Relaxed structures: I-42d CuInTe2(001) on P63/mmc MoTe2(0001)

3 cells of CuInTe2(001) on 10 of MoTe2(0001), with [010] along [1-100]; the film is strained by −1.1% and −4.8% in the plane and +4.0% along its normal. The learned potential PET-MAD placed the film on the substrate, for up to three pairs of terminations. DFT then relaxed up to 6 Å on each side of the interface, with the rest of the substrate held and the rest of the film rigid, and the same atoms of each slab alone.

The interface (24 Cu, 24 In, 40 Mo and 128 Te atoms), relaxed in r2SCAN+rVV10:
216
Lattice="0 6.1415 0 -17.7291 0 0 0 0 69.12" pbc="T T F"
Te -15.961 1.024 7.185
Te -12.415 1.024 7.185
Te -8.87 1.024 7.185
Te -5.324 1.024 7.185
Te -1.778 1.024 7.185
Te -14.188 4.094 7.185
Te -10.642 4.094 7.185
Te -7.097 4.094 7.185
Te -3.551 4.094 7.185
Te -0.005 4.094 7.185
Mo -14.19 2.048 8.975
Mo -10.644 2.048 8.975
Mo -7.099 2.048 8.975
Mo -3.553 2.048 8.975
Mo -0.007 2.048 8.975
Mo -15.963 5.119 8.975
Mo -12.417 5.119 8.975
Mo -8.871 5.119 8.975
Mo -5.326 5.119 8.975
Mo -1.78 5.119 8.975
Te -15.962 1.024 10.769
Te -12.416 1.024 10.769
Te -8.87 1.024 10.769
Te -5.325 1.024 10.769
Te -1.779 1.024 10.769
Te -14.189 4.094 10.769
Te -10.643 4.094 10.769
Te -7.098 4.094 10.769
Te -3.552 4.094 10.769
Te -0.006 4.094 10.769
Te -14.183 2.047 14.246
Te -10.637 2.047 14.246
Te -7.092 2.047 14.246
Te -3.546 2.047 14.246
Te 0 2.047 14.246
Te -15.956 5.118 14.246
Te -12.41 5.118 14.246
Te -8.865 5.118 14.246
Te -5.319 5.118 14.246
Te -1.773 5.118 14.246
Mo -15.956 1.024 16.042
Mo -12.41 1.024 16.042
Mo -8.865 1.024 16.042
Mo -5.319 1.024 16.042
Mo -1.773 1.024 16.042
Mo -14.183 4.094 16.042
Mo -10.637 4.094 16.042
Mo -7.092 4.094 16.042
Mo -3.546 4.094 16.042
Mo 0 4.094 16.042
Te -14.183 2.047 17.837
Te -10.637 2.047 17.837
Te -7.092 2.047 17.837
Te -3.546 2.047 17.837
Te 0 2.047 17.837
Te -15.956 5.118 17.837
Te -12.41 5.118 17.837
Te -8.865 5.118 17.837
Te -5.319 5.118 17.837
Te -1.773 5.118 17.837
Te -15.956 1.024 21.366
Te -12.41 1.024 21.366
Te -8.865 1.024 21.366
Te -5.319 1.024 21.366
Te -1.773 1.024 21.366
Te -14.183 4.094 21.366
Te -10.637 4.094 21.366
Te -7.092 4.094 21.366
Te -3.546 4.094 21.366
Te 0 4.094 21.366
Mo -14.183 2.047 23.162
Mo -10.637 2.047 23.162
Mo -7.092 2.047 23.162
Mo -3.546 2.047 23.162
Mo 0 2.047 23.162
Mo -15.956 5.118 23.162
Mo -12.41 5.118 23.162
Mo -8.865 5.118 23.162
Mo -5.319 5.118 23.162
Mo -1.773 5.118 23.162
Te -15.956 1.024 24.957
Te -12.41 1.024 24.957
Te -8.865 1.024 24.957
Te -5.319 1.024 24.957
Te -1.773 1.024 24.957
Te -14.183 4.094 24.957
Te -10.637 4.094 24.957
Te -7.092 4.094 24.957
Te -3.546 4.094 24.957
Te 0 4.094 24.957
Te -17.721 2.079 28.43
Te -14.166 2.083 28.437
Te -10.629 2.079 28.445
Te -7.078 2.079 28.431
Te -3.533 2.081 28.442
Te -12.397 5.148 28.444
Te -8.854 5.147 28.439
Te -5.304 5.15 28.446
Te -1.766 5.147 28.434
Te -15.941 5.152 28.445
Mo -1.757 1.048 30.228
Mo -15.945 1.074 30.226
Mo -12.404 1.051 30.237
Mo -8.845 1.058 30.227
Mo -5.31 1.064 30.233
Mo -14.163 4.122 30.239
Mo -10.626 4.129 30.241
Mo -7.081 4.119 30.23
Mo -3.527 4.127 30.241
Mo 0 4.123 30.226
Te -17.722 2.081 32.025
Te -14.173 2.079 32.035
Te -10.623 2.07 32.019
Te -7.081 2.081 32.034
Te -3.527 2.072 32.023
Te -12.397 5.149 32.04
Te -15.954 5.162 31.993
Te -8.844 5.156 32.017
Te -5.311 5.154 32.014
Te -1.756 5.15 32.033
Te -10.366 3.978 35.443
Te -16.017 4.054 35.419
Te -4.326 4.065 35.396
In -9.061 3.016 37.533
In -3.149 3.006 37.529
Cu -16.92 5.089 37.485
Cu -11.054 5.149 37.51
Cu -5.132 5.137 37.481
In -14.94 2.974 37.583
Te -16.192 0.89 38.983
Te -10.262 0.919 38.98
Te -4.362 0.915 38.974
Te -12.794 4.031 39.032
Te -6.892 4.028 38.988
Te -0.976 4.018 38.988
Cu -17.432 2.475 40.59
Cu -11.517 2.471 40.599
Cu -5.617 2.48 40.589
In -14.461 5.591 40.635
In -8.545 5.588 40.626
In -2.63 5.587 40.618
Te -13.007 1.196 42.215
Te -7.098 1.196 42.215
Te -1.188 1.196 42.215
Te -15.974 3.849 42.216
Te -10.065 3.849 42.216
Te -4.155 3.849 42.216
Cu -14.489 2.522 43.822
Cu -8.579 2.522 43.822
Cu -2.67 2.522 43.822
In -17.447 5.593 43.836
In -11.537 5.593 43.836
In -5.627 5.593 43.836
Te -15.749 0.994 45.438
Te -9.84 0.994 45.438
Te -3.93 0.994 45.438
Te -13.23 4.052 45.441
Te -7.32 4.052 45.441
Te -1.411 4.052 45.441
Cu -14.49 5.596 47.047
Cu -8.581 5.596 47.047
Cu -2.671 5.596 47.047
In -17.444 2.522 47.057
In -11.535 2.522 47.057
In -5.625 2.522 47.057
Te -13.019 0.778 48.665
Te -7.11 0.778 48.665
Te -1.2 0.778 48.665
Te -15.962 4.266 48.664
Te -10.053 4.266 48.664
Te -4.143 4.266 48.664
In -14.492 2.522 50.285
In -8.582 2.522 50.285
In -2.672 2.522 50.285
Cu -17.444 5.592 50.271
Cu -11.534 5.592 50.271
Cu -5.624 5.592 50.271
Te -16.185 0.981 51.89
Te -10.275 0.981 51.89
Te -4.365 0.981 51.89
Te -12.794 4.065 51.887
Te -6.885 4.065 51.887
Te -0.975 4.065 51.887
Cu -17.445 2.525 53.496
Cu -11.535 2.525 53.496
Cu -5.626 2.525 53.496
In -14.49 5.593 53.506
In -8.58 5.593 53.506
In -2.67 5.593 53.506
Te -13.007 1.196 55.113
Te -7.098 1.196 55.113
Te -1.188 1.196 55.113
Te -15.974 3.849 55.114
Te -10.065 3.849 55.114
Te -4.155 3.849 55.114
Cu -14.476 2.568 56.732
Cu -8.566 2.568 56.732
Cu -2.657 2.568 56.732
In -17.423 5.578 56.719
In -11.514 5.578 56.719
In -5.604 5.578 56.719
Te -15.763 1.024 58.326
Te -9.853 1.024 58.326
Te -3.943 1.024 58.326
Te -13.259 4.14 58.377
Te -7.35 4.14 58.377
Te -1.44 4.14 58.377
In -12.008 2.061 59.778
In -6.098 2.061 59.778
In -0.189 2.061 59.778
Cu -14.006 6.099 59.867
Cu -8.096 6.099 59.867
Cu -2.186 6.099 59.867
Te -13.076 0.955 61.928
Te -7.167 0.955 61.928
Te -1.257 0.955 61.928

The strained slab of I-42d CuInTe2(001) alone (24 Cu, 24 In and 48 Te atoms), relaxed in r2SCAN+rVV10:
96
Lattice="0 6.1415 0 -17.7291 0 0 0 0 40.32" pbc="T T F"
Te -16.164 4.02 6.917
Te -10.265 4.013 6.918
Te -4.346 4.019 6.917
In -14.928 3.007 9.014
In -9.02 3.008 9.014
In -3.109 3.007 9.014
Cu -16.93 5.145 8.984
Cu -11.022 5.146 8.984
Cu -5.111 5.146 8.984
Te -16.169 0.932 10.462
Te -10.258 0.932 10.462
Te -4.349 0.933 10.463
Te -12.793 4.048 10.495
Te -6.884 4.048 10.493
Te -0.973 4.048 10.494
Cu -17.43 2.488 12.081
Cu -11.521 2.487 12.081
Cu -5.612 2.489 12.081
In -14.457 5.604 12.118
In -8.546 5.603 12.118
In -2.636 5.603 12.118
Te -13 1.204 13.706
Te -7.09 1.204 13.706
Te -1.181 1.204 13.706
Te -15.967 3.857 13.707
Te -10.057 3.857 13.707
Te -4.147 3.857 13.707
Cu -14.482 2.53 15.313
Cu -8.572 2.53 15.313
Cu -2.662 2.53 15.313
In -17.439 5.601 15.327
In -11.53 5.601 15.327
In -5.62 5.601 15.327
Te -15.742 1.003 16.93
Te -9.832 1.003 16.93
Te -3.922 1.003 16.93
Te -13.223 4.061 16.932
Te -7.313 4.061 16.932
Te -1.403 4.061 16.932
In -17.437 2.531 18.549
In -11.527 2.531 18.549
In -5.618 2.531 18.549
Cu -14.483 5.605 18.538
Cu -8.573 5.605 18.538
Cu -2.663 5.605 18.538
Te -13.012 0.787 20.156
Te -7.102 0.787 20.156
Te -1.192 0.787 20.156
Te -15.955 4.275 20.155
Te -10.045 4.275 20.155
Te -4.135 4.275 20.155
In -14.484 2.53 21.776
In -8.575 2.53 21.776
In -2.665 2.53 21.776
Cu -17.436 5.601 21.762
Cu -11.527 5.601 21.762
Cu -5.617 5.601 21.762
Te -16.177 0.99 23.381
Te -10.268 0.99 23.381
Te -4.358 0.99 23.381
Te -12.787 4.074 23.378
Te -6.877 4.074 23.378
Te -0.968 4.074 23.378
Cu -17.438 2.534 24.987
Cu -11.528 2.534 24.987
Cu -5.618 2.534 24.987
In -14.482 5.601 24.998
In -8.572 5.601 24.998
In -2.663 5.601 24.998
Te -13 1.204 26.604
Te -7.09 1.204 26.604
Te -1.181 1.204 26.604
Te -15.967 3.857 26.605
Te -10.057 3.857 26.605
Te -4.147 3.857 26.605
Cu -14.469 2.577 28.223
Cu -8.559 2.577 28.223
Cu -2.649 2.577 28.223
In -17.416 5.587 28.21
In -11.506 5.587 28.21
In -5.596 5.587 28.21
Te -15.755 1.033 29.817
Te -9.846 1.033 29.817
Te -3.936 1.033 29.817
Te -13.252 4.148 29.868
Te -7.342 4.148 29.868
Te -1.433 4.148 29.868
In -12.001 2.069 31.269
In -6.091 2.069 31.269
In -0.181 2.069 31.269
Cu -13.998 6.108 31.358
Cu -8.089 6.108 31.358
Cu -2.179 6.108 31.358
Te -13.069 0.964 33.42
Te -7.159 0.964 33.42
Te -1.25 0.964 33.42
